Relaxed surfaces of Tl3NiAu2Bi3 (P-62m)

Miller indices refer to the conventional cell with roughly a = 7.8 Å, c = 4.2 Å. A slab's termination, or an adsorbate's site, needn't be the most stable one. Unless it was free, the lattice is the bulk crystal's, which may come from another functional.

A (10-10) slab (4 Au, 6 Bi, 2 Ni and 6 Tl atoms), relaxed in r2SCAN:
18
Lattice="4.0756 0 0 0 8.0107 0 0 0 27.0745" pbc="T T F"
Tl 0 6.126 7.247
Au 2.038 0.157 8.171
Bi 2.038 3.08 8.272
Ni 0 3.983 9.904
Bi 2.038 5.802 10.083
Tl 0 0.713 10.284
Bi 2.038 2.995 11.514
Au 2.038 7.718 12.507
Tl 0 5.469 13.017
Tl 0 1.464 14.058
Au 2.038 3.713 14.567
Bi 2.038 7 15.561
Tl 0 4.718 16.79
Bi 2.038 1.796 16.991
Ni 0 7.989 17.171
Bi 2.038 7.086 18.802
Au 2.038 4.162 18.903
Tl 0 2.12 19.828

A (10-10) slab with H added as an adsorbate (8 Au, 12 Bi, 1 H, 4 Ni and 12 Tl atoms), relaxed in r2SCAN with the first 18 atoms held:
37
Lattice="-8.1513 0 0 -4.0756 -8.0107 0 0 0 27.0745" pbc="T T F"
Tl -8.151 -1.885 5.997
Tl -4.076 -1.885 5.997
Au -10.189 -7.854 6.921
Au -6.113 -7.854 6.921
Bi -10.189 -4.93 7.022
Bi -6.113 -4.93 7.022
Ni -8.151 -4.027 8.654
Ni -4.076 -4.027 8.654
Bi -6.113 -2.209 8.833
Bi -2.038 -2.209 8.833
Tl -8.151 -7.298 9.034
Tl -4.076 -7.298 9.034
Bi -10.189 -5.016 10.264
Bi -6.113 -5.016 10.264
Au -6.113 -0.293 11.257
Au -2.038 -0.293 11.257
Tl -8.151 -2.542 11.767
Tl -4.076 -2.542 11.767
Tl -8.148 -6.511 12.84
Tl -4.079 -6.511 12.84
Au -10.189 -4.262 13.372
Au -6.113 -4.139 13.453
Bi -2.038 -1.069 14.214
Bi -6.113 -1.144 14.282
Bi -6.113 -6.298 15.717
Tl -8.251 -3.331 15.739
Tl -3.976 -3.331 15.739
Bi -10.189 -6.269 15.768
Ni -8.133 -0.112 15.823
Ni -4.094 -0.112 15.823
Bi -6.113 -0.997 17.506
Bi -2.038 -0.913 17.471
Au -6.113 -3.989 17.689
Au -10.189 -4.426 17.944
Tl -7.966 -6.215 18.701
Tl -4.261 -6.215 18.701
H -2.038 -3.447 19.231

A (10-10) slab with H added as an adsorbate (8 Au, 12 Bi, 1 H, 4 Ni and 12 Tl atoms), relaxed in r2SCAN with the first 18 atoms held:
37
Lattice="-8.1513 0 0 -4.0756 -8.0107 0 0 0 27.0745" pbc="T T F"
Tl -8.151 -1.885 5.997
Tl -4.076 -1.885 5.997
Au -10.189 -7.854 6.921
Au -6.113 -7.854 6.921
Bi -10.189 -4.93 7.022
Bi -6.113 -4.93 7.022
Ni -8.151 -4.027 8.654
Ni -4.076 -4.027 8.654
Bi -6.113 -2.209 8.833
Bi -2.038 -2.209 8.833
Tl -8.151 -7.298 9.034
Tl -4.076 -7.298 9.034
Bi -10.189 -5.016 10.264
Bi -6.113 -5.016 10.264
Au -6.113 -0.293 11.257
Au -2.038 -0.293 11.257
Tl -8.151 -2.542 11.767
Tl -4.076 -2.542 11.767
Tl -8.173 -6.544 12.811
Tl -4.054 -6.544 12.811
Au -10.189 -4.298 13.348
Au -6.113 -4.232 13.36
Bi -2.038 -1.025 14.23
Bi -6.113 -1.043 14.321
Bi -6.113 -6.21 15.62
Tl -8.25 -3.295 15.673
Tl -3.977 -3.295 15.673
Bi -10.189 -6.243 15.776
Ni -8.155 -0.051 15.852
Ni -4.072 -0.051 15.852
Bi -6.113 -0.959 17.525
Bi -2.038 -0.861 17.507
Au -6.113 -3.93 17.633
Au -2.038 -3.599 18.058
Tl -8.033 -6.05 18.618
Tl -4.194 -6.05 18.618
H -10.189 -4.774 19.199

A (10-10) slab with H added as an adsorbate (8 Au, 12 Bi, 1 H, 4 Ni and 12 Tl atoms), relaxed in r2SCAN with the first 18 atoms held:
37
Lattice="-8.1513 0 0 -4.0756 -8.0107 0 0 0 27.0745" pbc="T T F"
Tl -8.151 -1.885 5.997
Tl -4.076 -1.885 5.997
Au -10.189 -7.854 6.921
Au -6.113 -7.854 6.921
Bi -10.189 -4.93 7.022
Bi -6.113 -4.93 7.022
Ni -8.151 -4.027 8.654
Ni -4.076 -4.027 8.654
Bi -6.113 -2.209 8.833
Bi -2.038 -2.209 8.833
Tl -8.151 -7.298 9.034
Tl -4.076 -7.298 9.034
Bi -10.189 -5.016 10.264
Bi -6.113 -5.016 10.264
Au -6.113 -0.293 11.257
Au -2.038 -0.293 11.257
Tl -8.151 -2.542 11.767
Tl -4.076 -2.542 11.767
Tl -4.074 -6.575 12.825
Tl -8.15 -6.525 12.766
Au -10.205 -4.3 13.303
Au -6.093 -4.299 13.306
Bi -6.075 -0.991 14.309
Bi -2.071 -0.988 14.304
Tl -8.15 -3.291 15.395
Tl -4.071 -3.33 15.511
Ni -4.075 -8.004 15.806
Bi -10.179 -6.179 15.764
Bi -6.12 -6.179 15.763
Ni -8.15 -8.008 16.096
H -4.058 -1.011 17.212
Au -6.2 -3.749 17.596
Au -1.945 -3.75 17.6
Bi -6.305 -0.858 17.615
Bi -1.835 -0.859 17.619
Tl -8.147 -5.822 18.604
Tl -4.075 -5.603 18.612

A (10-10) slab (8 Au, 12 Bi, 4 Ni and 12 Tl atoms), relaxed in r2SCAN with the first 18 atoms held:
36
Lattice="-8.1513 0 0 -4.0756 -8.0107 0 0 0 27.0745" pbc="T T F"
Tl -8.151 -1.885 5.997
Tl -4.076 -1.885 5.997
Au -10.189 -7.854 6.921
Au -6.113 -7.854 6.921
Bi -10.189 -4.93 7.022
Bi -6.113 -4.93 7.022
Ni -8.151 -4.027 8.654
Ni -4.076 -4.027 8.654
Bi -6.113 -2.209 8.833
Bi -2.038 -2.209 8.833
Tl -8.151 -7.298 9.034
Tl -4.076 -7.298 9.034
Bi -10.189 -5.016 10.264
Bi -6.113 -5.016 10.264
Au -6.113 -0.293 11.257
Au -2.038 -0.293 11.257
Tl -8.151 -2.542 11.767
Tl -4.076 -2.542 11.767
Tl -8.151 -6.542 12.814
Tl -4.076 -6.545 12.816
Au -10.187 -4.283 13.322
Au -6.116 -4.283 13.322
Bi -6.111 -1.004 14.317
Bi -2.04 -1.004 14.317
Tl -8.151 -3.27 15.53
Tl -4.076 -3.28 15.527
Bi -10.191 -6.204 15.744
Bi -6.111 -6.204 15.744
Ni -8.151 -0.022 15.919
Ni -4.076 -0.007 15.923
Au -6.114 -3.82 17.638
Au -2.037 -3.82 17.638
Bi -6.115 -0.9 17.563
Bi -2.037 -0.9 17.563
Tl -8.151 -5.866 18.566
Tl -4.076 -5.856 18.576
